Relaxed structures from a DFT study of SiMeCl3 adsorbed on amorphous HfO2 with 6.7 OH per nm²

They can include metastable forms and reference structures, such as a clean host or a free molecule. Learned potentials proposed many of the starting structures, and made any amorphous part.

A slab (CCl3H17Hf28O63Si), relaxed in r2SCAN+rVV10 with the first 49 atoms held:
113
Lattice="11.0452 0 0 -0.3012 10.8186 0 0 0 34" pbc="T T F"
H 3.936 6.808 5
O 4.146 7.473 5.655
H 0.503 1.544 6.021
H 2.618 3.776 6.006
O 1.034 0.885 6.479
O 1.971 3.436 6.627
H 6.892 8.544 6.691
O 1.544 9.102 6.869
O 9.528 8.735 7.066
Hf 3.057 7.979 7.209
H 4.377 10.627 7.22
O 2.018 6.307 7.3
O 4.565 9.685 7.311
O 6.901 8.257 7.61
Hf -0.088 9.996 7.559
O 10.165 4.413 7.75
Hf 2.333 1.742 7.914
O 4.261 1.958 7.916
Hf 1.026 4.792 7.981
H 6.879 6.044 7.958
O 9.872 0.572 8.287
O 6.962 5.309 8.578
O 7.571 2.533 8.751
Hf 8.725 8.243 8.782
O 1.72 0.124 8.932
Hf 5.617 9.168 9.042
O 1.548 3.061 9.13
Hf 8.717 4.309 9.109
O 3.958 7.954 9.117
Hf 5.618 2.347 9.356
O 9.403 6.454 9.389
O 10.53 9.066 9.431
O 5.564 0.263 9.567
Hf 8.797 1.012 9.78
O 7.66 9.826 9.836
O 0.983 5.385 9.872
O 5.046 4.194 9.951
O 6.887 7.56 9.973
O 9.74 2.813 10.215
Hf 6.206 5.764 10.69
O 1.466 8.172 10.661
Hf 0.733 10.249 10.7
Hf -0.152 6.857 10.828
Hf 0.517 3.438 10.92
O 7.726 4.499 10.956
O 4.279 2.079 11.061
O 6.846 1.814 11.203
Hf 3.387 7.977 11.179
O 5.192 9.052 11.168
O 9.967 0.158 11.253
O 0.984 1.477 11.336
O 4.172 6.112 11.329
Hf 5.154 0.3 11.636
O 10.294 5.037 11.59
O 2.8 10.176 11.551
Hf 7.382 8.7 11.746
Hf 4.023 4.005 11.764
O 9.406 8.09 11.792
O 2.089 3.864 12.166
O 6.731 6.886 12.468
O 6.688 10.459 12.498
Hf 7.479 3.125 12.61
O 5.767 4.239 12.615
O 0.455 9.902 12.727
O 0.392 6.864 12.917
Hf 10.791 1.062 12.981
O 8.858 1.717 13.229
O -0.073 3.155 13.223
O 3.017 8.107 13.242
O 4.43 0.161 13.532
Hf 10.225 5.147 13.574
Hf 10.161 8.594 13.749
O 8.28 4.699 13.805
O 7.941 8.762 13.838
Hf 2.251 10.086 13.761
H 5.79 4.869 13.931
O 3.193 5.189 14.021
Hf 7.918 0.138 14.148
O 1.57 1.223 14.069
O 6.572 1.87 14.104
Hf 1.856 3.326 14.173
O 3.896 2.854 14.331
Hf 7.417 6.702 14.375
Hf 1.932 6.798 14.376
O 9.632 10.517 14.381
O 9.461 6.837 14.618
O 0.735 5.047 14.832
O 5.875 5.313 14.85
O 0.99 8.615 14.86
Hf 4.936 1.321 15.099
O 3.115 10.677 15.71
O 6.242 10.695 15.71
Hf 4.184 4.657 15.814
O 6.641 7.652 15.959
H 6.151 9.767 15.998
O 2.978 6.465 16.159
O 2.354 3.573 16.258
Cl 9.701 2.135 16.444
H 7.6 4.745 16.523
H 2.514 10.732 16.458
O 5.086 2.806 16.613
H 6.069 7.145 16.553
H 1.681 4.109 16.693
H 9.201 5.528 16.678
H 3.159 6.907 16.992
C 8.417 4.984 17.212
H 5.628 2.804 17.407
O 4.885 5.499 17.519
Si 9.076 3.426 17.903
H 8.036 5.627 18.007
H 5.453 5.067 18.158
Cl 7.605 2.472 18.978
Cl 10.664 3.755 19.135

A slab (CCl3H17Hf28O63Si), relaxed in r2SCAN+rVV10 with the first 49 atoms held:
113
Lattice="11.0452 0 0 -0.3012 10.8186 0 0 0 34" pbc="T T F"
H 3.936 6.808 5
O 4.146 7.473 5.655
H 0.503 1.544 6.021
H 2.618 3.776 6.006
O 1.034 0.885 6.479
O 1.971 3.436 6.627
H 6.892 8.544 6.691
O 1.544 9.102 6.869
O 9.528 8.735 7.066
Hf 3.057 7.979 7.209
H 4.377 10.627 7.22
O 2.018 6.307 7.3
O 4.565 9.685 7.311
O 6.901 8.257 7.61
Hf -0.088 9.996 7.559
O 10.165 4.413 7.75
Hf 2.333 1.742 7.914
O 4.261 1.958 7.916
Hf 1.026 4.792 7.981
H 6.879 6.044 7.958
O 9.872 0.572 8.287
O 6.962 5.309 8.578
O 7.571 2.533 8.751
Hf 8.725 8.243 8.782
O 1.72 0.124 8.932
Hf 5.617 9.168 9.042
O 1.548 3.061 9.13
Hf 8.717 4.309 9.109
O 3.958 7.954 9.117
Hf 5.618 2.347 9.356
O 9.403 6.454 9.389
O 10.53 9.066 9.431
O 5.564 0.263 9.567
Hf 8.797 1.012 9.78
O 7.66 9.826 9.836
O 0.983 5.385 9.872
O 5.046 4.194 9.951
O 6.887 7.56 9.973
O 9.74 2.813 10.215
Hf 6.206 5.764 10.69
O 1.466 8.172 10.661
Hf 0.733 10.249 10.7
Hf -0.152 6.857 10.828
Hf 0.517 3.438 10.92
O 7.726 4.499 10.956
O 4.279 2.079 11.061
O 6.846 1.814 11.203
Hf 3.387 7.977 11.179
O 5.192 9.052 11.168
O 9.963 0.185 11.262
O 0.999 1.496 11.36
O 4.18 6.142 11.36
O 10.286 5.047 11.606
O 2.785 10.19 11.573
Hf 5.14 0.309 11.654
Hf 7.383 8.708 11.747
Hf 4.037 3.943 11.802
O 9.405 8.112 11.822
O 2.059 4.105 12.159
O 6.791 6.876 12.432
O 6.697 10.47 12.499
Hf 7.423 3.164 12.595
O 5.787 4.382 12.614
O 0.433 9.909 12.735
O 0.409 6.857 12.933
Hf 10.754 1.066 12.998
O -0.047 3.151 13.196
O 8.825 1.776 13.317
O 3.005 8.095 13.252
O 4.456 0.109 13.562
O 3.831 2.751 13.577
Hf 10.289 5.148 13.595
O 8.298 4.738 13.824
Hf 10.152 8.619 13.768
Hf 2.251 10.099 13.766
O 7.867 8.714 13.901
O 6.464 1.936 14.003
O 1.526 1.204 14.081
Hf 1.907 3.315 14.075
H 5.553 5.215 14.065
Hf 7.813 0.213 14.168
Hf 7.501 6.633 14.289
O 3.241 5.156 14.38
Hf 1.94 6.826 14.411
O 9.543 10.522 14.374
O 9.517 6.839 14.629
O 0.805 4.988 14.842
O 5.761 5.68 14.926
O 0.971 8.626 14.87
Hf 4.701 1.595 14.965
O 6.416 0.182 15.74
O 3.089 10.792 15.701
O 2.998 2.933 15.917
H 6.361 3.432 16.103
O 5.421 3.251 16.205
Hf 4.137 4.976 16.173
O 3.026 6.856 16.196
H 5.866 10.208 16.229
O 7.171 7.293 16.327
H 2.746 0.089 16.406
H 2.602 2.843 16.798
H 6.449 6.788 16.855
H 2.937 7.38 17
H 7.816 7.633 16.956
O 5.384 6.014 17.572
Cl 2.764 4.542 18.244
Si 5.294 6.543 19.088
Cl 3.757 7.923 19.263
Cl 7.023 7.677 19.417
H 6.054 4.598 20.322
H 4.298 4.791 20.479
C 5.247 5.321 20.458
H 5.401 5.834 21.408

A slab (CCl3H17Hf28O63Si), relaxed in r2SCAN+rVV10 with the first 49 atoms held:
113
Lattice="11.0452 0 0 -0.3012 10.8186 0 0 0 34" pbc="T T F"
H 3.936 6.808 5
O 4.146 7.473 5.655
H 0.503 1.544 6.021
H 2.618 3.776 6.006
O 1.034 0.885 6.479
O 1.971 3.436 6.627
H 6.892 8.544 6.691
O 1.544 9.102 6.869
O 9.528 8.735 7.066
Hf 3.057 7.979 7.209
H 4.377 10.627 7.22
O 2.018 6.307 7.3
O 4.565 9.685 7.311
O 6.901 8.257 7.61
Hf -0.088 9.996 7.559
O 10.165 4.413 7.75
Hf 2.333 1.742 7.914
O 4.261 1.958 7.916
Hf 1.026 4.792 7.981
H 6.879 6.044 7.958
O 9.872 0.572 8.287
O 6.962 5.309 8.578
O 7.571 2.533 8.751
Hf 8.725 8.243 8.782
O 1.72 0.124 8.932
Hf 5.617 9.168 9.042
O 1.548 3.061 9.13
Hf 8.717 4.309 9.109
O 3.958 7.954 9.117
Hf 5.618 2.347 9.356
O 9.403 6.454 9.389
O 10.53 9.066 9.431
O 5.564 0.263 9.567
Hf 8.797 1.012 9.78
O 7.66 9.826 9.836
O 0.983 5.385 9.872
O 5.046 4.194 9.951
O 6.887 7.56 9.973
O 9.74 2.813 10.215
Hf 6.206 5.764 10.69
O 1.466 8.172 10.661
Hf 0.733 10.249 10.7
Hf -0.152 6.857 10.828
Hf 0.517 3.438 10.92
O 7.726 4.499 10.956
O 4.279 2.079 11.061
O 6.846 1.814 11.203
Hf 3.387 7.977 11.179
O 5.192 9.052 11.168
O 9.974 0.155 11.234
O 0.983 1.479 11.343
O 4.169 6.114 11.325
O 2.782 10.153 11.545
O 10.293 5.039 11.59
Hf 5.224 0.311 11.654
Hf 4.019 3.995 11.761
O 9.402 8.093 11.823
Hf 7.37 8.711 11.788
O 2.079 3.867 12.168
O 6.765 6.875 12.469
Hf 7.466 3.121 12.605
O 5.767 4.292 12.602
O 6.697 10.444 12.591
O 0.444 9.887 12.724
O 0.422 6.842 12.907
Hf 10.752 1.05 12.965
O 8.832 1.722 13.201
O 10.95 3.145 13.206
O 3.022 8.111 13.258
O 4.352 0.216 13.481
Hf 10.254 5.126 13.574
Hf 2.237 10.083 13.726
O 8.284 4.726 13.787
H 5.761 5.011 13.806
Hf 10.154 8.586 13.751
O 7.927 8.686 13.941
O 6.475 1.874 14.004
O 3.214 5.227 13.96
O 1.529 1.225 14.068
Hf 1.82 3.282 14.143
O 3.874 2.907 14.237
Hf 7.933 0.229 14.312
O 9.621 10.491 14.323
Hf 7.516 6.643 14.365
Hf 1.919 6.811 14.368
O 9.537 6.8 14.628
O 0.776 5.019 14.819
O 5.838 5.444 14.759
O 0.984 8.593 14.87
Hf 4.883 1.323 15.056
Hf 4.188 4.635 15.624
O 5.968 10.592 15.56
O 3.035 10.729 15.689
O 2.43 3.539 16.226
O 3.037 6.398 16.161
H 2.676 0.021 16.38
Cl 8.542 1.573 16.41
O 7.143 7.122 16.366
H 6.014 10.105 16.392
O 5.223 2.898 16.487
H 6.169 2.916 16.706
H 1.753 4.038 16.697
H 9.263 9.618 16.763
H 10.164 8.091 16.947
H 5.946 6.184 17.025
H 3.184 6.897 16.968
O 5.245 5.568 17.399
C 9.402 8.735 17.391
Si 7.838 7.81 17.638
H 5.707 5.007 18.032
H 9.767 9.086 18.358
Cl 6.424 9.082 18.477
Cl 8.144 6.322 19.044

A slab (CCl3H17Hf28O63Si), relaxed in r2SCAN+rVV10 with the first 49 atoms held:
113
Lattice="11.0452 0 0 -0.3012 10.8186 0 0 0 34" pbc="T T F"
H 3.936 6.808 5
O 4.146 7.473 5.655
H 0.503 1.544 6.021
H 2.618 3.776 6.006
O 1.034 0.885 6.479
O 1.971 3.436 6.627
H 6.892 8.544 6.691
O 1.544 9.102 6.869
O 9.528 8.735 7.066
Hf 3.057 7.979 7.209
H 4.377 10.627 7.22
O 2.018 6.307 7.3
O 4.565 9.685 7.311
O 6.901 8.257 7.61
Hf -0.088 9.996 7.559
O 10.165 4.413 7.75
Hf 2.333 1.742 7.914
O 4.261 1.958 7.916
Hf 1.026 4.792 7.981
H 6.879 6.044 7.958
O 9.872 0.572 8.287
O 6.962 5.309 8.578
O 7.571 2.533 8.751
Hf 8.725 8.243 8.782
O 1.72 0.124 8.932
Hf 5.617 9.168 9.042
O 1.548 3.061 9.13
Hf 8.717 4.309 9.109
O 3.958 7.954 9.117
Hf 5.618 2.347 9.356
O 9.403 6.454 9.389
O 10.53 9.066 9.431
O 5.564 0.263 9.567
Hf 8.797 1.012 9.78
O 7.66 9.826 9.836
O 0.983 5.385 9.872
O 5.046 4.194 9.951
O 6.887 7.56 9.973
O 9.74 2.813 10.215
Hf 6.206 5.764 10.69
O 1.466 8.172 10.661
Hf 0.733 10.249 10.7
Hf -0.152 6.857 10.828
Hf 0.517 3.438 10.92
O 7.726 4.499 10.956
O 4.279 2.079 11.061
O 6.846 1.814 11.203
Hf 3.387 7.977 11.179
O 5.192 9.052 11.168
O 9.963 0.185 11.262
O 0.999 1.497 11.361
O 4.18 6.142 11.36
O 10.287 5.047 11.606
O 2.785 10.191 11.573
Hf 5.14 0.309 11.654
Hf 7.383 8.708 11.747
Hf 4.037 3.943 11.802
O 9.405 8.112 11.822
O 2.059 4.104 12.159
O 6.791 6.876 12.432
O 6.697 10.47 12.499
Hf 7.423 3.164 12.595
O 5.787 4.381 12.614
O 0.433 9.909 12.735
O 0.41 6.857 12.933
Hf 10.754 1.066 12.998
O -0.047 3.151 13.196
O 8.826 1.775 13.317
O 3.005 8.095 13.252
O 4.456 0.109 13.562
O 3.831 2.75 13.577
Hf 10.29 5.148 13.595
O 8.298 4.738 13.824
Hf 10.152 8.619 13.768
Hf 2.251 10.099 13.766
O 7.866 8.713 13.902
O 6.464 1.937 14.004
O 1.526 1.205 14.082
Hf 1.908 3.315 14.075
H 5.554 5.215 14.064
Hf 7.813 0.213 14.168
Hf 7.501 6.633 14.289
O 3.241 5.155 14.38
Hf 1.941 6.827 14.41
O 9.543 10.522 14.374
O 9.517 6.839 14.629
O 0.805 4.988 14.843
O 5.762 5.68 14.925
O 0.972 8.626 14.87
Hf 4.701 1.595 14.965
O 6.416 0.181 15.74
O 3.089 10.792 15.701
O 2.999 2.933 15.917
H 6.361 3.429 16.107
O 5.421 3.25 16.208
Hf 4.138 4.977 16.172
O 3.036 6.862 16.19
H 5.865 10.206 16.227
O 7.175 7.288 16.33
H 2.746 0.09 16.406
H 2.601 2.843 16.796
H 6.452 6.781 16.854
H 2.952 7.392 16.991
H 7.824 7.614 16.961
O 5.388 6.01 17.573
Cl 2.754 4.552 18.237
Si 5.295 6.55 19.084
Cl 3.777 7.954 19.24
Cl 7.04 7.658 19.42
H 6.004 4.592 20.325
H 4.256 4.835 20.491
C 5.219 5.339 20.462
H 5.392 5.852 21.409
